Relaxed structures: Fm-3m Fe3Al(111) on P-3m1 Ge2As2Te5(0001)

1 cell of Fe3Al(111) on 1 of Ge2As2Te5(0001), with [01-1] along [11-20]; the film is strained by +1.0% and +1.0% in the plane and −1.1% along its normal. The learned potential PET-MAD placed the film on the substrate, for up to three pairs of terminations. DFT then relaxed up to 6 Å on each side of the interface, with the rest of the substrate held and the rest of the film rigid, and the same atoms of each slab alone.

The interface (4 Al, 4 As, 12 Fe, 4 Ge and 10 Te atoms), relaxed in r2SCAN+rVV10:
34
Lattice="4.111 0 0 -2.0555 3.5602 0 0 0 57.6" pbc="T T F"
Te 2.057 1.187 6.819
As 0.001 0.002 8.384
Te 0.004 2.375 10.21
Ge 2.055 1.187 11.908
Te 0 0 13.681
Ge 0 2.373 15.455
Te 2.055 1.187 17.156
As 0 0 19.022
Te 0 2.373 20.556
Te 2.055 1.187 23.692
As 0 0 25.226
Te 0 2.373 27.092
Ge 2.055 1.187 28.793
Te 0 0 30.567
Ge 0 2.373 32.34
Te 2.055 1.185 34.035
As 4.105 0.003 35.798
Te -0.011 2.381 37.55
Fe 4.101 0.008 38.371
Fe 2.046 1.194 39.346
Fe -0.01 2.381 40.126
Al 4.103 0.007 40.896
Fe 2.048 1.194 41.755
Fe -0.01 2.382 42.579
Fe 4.098 0.01 43.407
Al 2.043 1.197 44.234
Fe -0.013 2.384 45.056
Fe 4.098 0.011 45.877
Fe 2.043 1.197 46.698
Al -0.013 2.384 47.519
Fe 4.098 0.011 48.34
Fe 2.043 1.197 49.161
Fe -0.013 2.384 49.983
Al 4.098 0.011 50.804

The strained slab of Fm-3m Fe3Al(111) alone (4 Al and 12 Fe atoms), relaxed in r2SCAN+rVV10:
16
Lattice="4.111 0 0 -2.0555 3.5602 0 0 0 25.6" pbc="T T F"
Fe 4.104 0.011 6.653
Fe 2.047 1.199 7.557
Fe -0.008 2.386 8.037
Al -0.007 0.012 9.117
Fe 2.049 1.198 9.934
Fe -0.007 2.385 10.732
Fe 4.103 0.012 11.568
Al 2.046 1.199 12.389
Fe -0.009 2.386 13.211
Fe 4.102 0.013 14.032
Fe 2.046 1.199 14.853
Al -0.009 2.386 15.674
Fe 4.102 0.013 16.495
Fe 2.046 1.199 17.317
Fe -0.009 2.386 18.138
Al 4.102 0.013 18.959

The interface (4 Al, 4 As, 12 Fe, 4 Ge and 10 Te atoms), relaxed in r2SCAN+rVV10:
34
Lattice="4.111 0 0 -2.0555 3.5602 0 0 0 60.48" pbc="T T F"
Te 2.057 1.187 7.857
As 0.001 0.002 9.422
Te 0.004 2.375 11.248
Ge 2.055 1.187 12.946
Te 0 0 14.719
Ge 0 2.373 16.493
Te 2.055 1.187 18.194
As 0 0 20.06
Te 0 2.373 21.594
Te 2.055 1.187 24.729
As 0 0 26.264
Te 0 2.373 28.13
Ge 2.055 1.187 29.831
Te 0 0 31.604
Ge 0 2.373 33.378
Te 2.063 1.181 35.132
As 2.046 3.559 36.862
Te 0.005 2.364 38.603
Fe 2.046 1.18 40.345
Fe -0.007 2.366 41.12
Al 2.049 3.552 41.85
Fe 2.049 1.178 42.668
Fe -0.006 2.365 43.562
Fe 2.05 3.551 44.37
Al 2.051 1.177 45.173
Fe -0.003 2.363 46.019
Fe 2.052 3.55 46.84
Fe 2.052 1.176 47.662
Al -0.003 2.363 48.483
Fe 2.052 3.55 49.304
Fe 2.052 1.176 50.125
Fe -0.003 2.363 50.946
Al 2.052 3.55 51.768
Fe 2.052 1.176 52.589

The strained slab of Fm-3m Fe3Al(111) alone (4 Al and 12 Fe atoms), relaxed in r2SCAN+rVV10:
16
Lattice="4.111 0 0 -2.0555 3.5602 0 0 0 25.6" pbc="T T F"
Fe 2.071 1.162 6.771
Fe 0.014 2.35 7.532
Al -2.042 3.537 8.1
Fe 2.067 1.165 9.087
Fe 0.004 2.357 9.942
Fe 2.054 3.547 10.685
Al 2.051 1.175 11.559
Fe -0.005 2.363 12.389
Fe 2.051 3.55 13.211
Fe 2.051 1.176 14.032
Al -0.005 2.363 14.853
Fe 2.051 3.55 15.674
Fe 2.051 1.176 16.495
Fe -0.005 2.363 17.317
Al 2.051 3.55 18.138
Fe 2.051 1.176 18.959

The interface (4 Al, 4 As, 12 Fe, 4 Ge and 10 Te atoms), relaxed in r2SCAN+rVV10:
34
Lattice="4.111 0 0 -2.0555 3.5602 0 0 0 60.48" pbc="T T F"
Te 2.057 1.187 7.853
As 0.001 0.002 9.418
Te 0.004 2.375 11.243
Ge 2.055 1.187 12.942
Te 0 0 14.715
Ge 0 2.373 16.489
Te 2.055 1.187 18.19
As 0 0 20.056
Te 0 2.373 21.59
Te 2.055 1.187 24.725
As 0 0 26.259
Te 0 2.373 28.125
Ge 2.055 1.187 29.827
Te 0 0 31.6
Ge 0 2.373 33.374
Te 2.046 1.191 35.06
As 2.048 3.558 36.83
Te -0.002 2.368 38.526
Al 2.05 1.18 40.347
Fe -0.005 2.366 41.129
Fe 2.049 3.554 41.959
Fe 2.047 1.181 42.757
Al -0.007 2.366 43.605
Fe 2.049 3.553 44.427
Fe 2.047 1.18 45.239
Fe -0.01 2.368 46.087
Al 2.045 3.555 46.908
Fe 2.045 1.181 47.729
Fe -0.01 2.368 48.551
Fe 2.045 3.555 49.372
Al 2.045 1.181 50.193
Fe -0.01 2.368 51.014
Fe 2.045 3.555 51.835
Fe 2.045 1.181 52.657

The strained slab of Fm-3m Fe3Al(111) alone (4 Al and 12 Fe atoms), relaxed in r2SCAN+rVV10:
16
Lattice="4.111 0 0 -2.0555 3.5602 0 0 0 25.6" pbc="T T F"
Al 2.052 1.178 6.657
Fe -0.002 2.364 7.435
Fe 2.05 3.553 8.246
Fe 2.046 1.181 9.096
Al -0.009 2.368 9.93
Fe 2.048 3.554 10.719
Fe 2.048 1.18 11.559
Fe -0.008 2.367 12.389
Al 2.048 3.554 13.211
Fe 2.048 1.18 14.032
Fe -0.008 2.367 14.853
Fe 2.048 3.554 15.674
Al 2.048 1.18 16.495
Fe -0.008 2.367 17.317
Fe 2.048 3.554 18.138
Fe 2.048 1.18 18.959
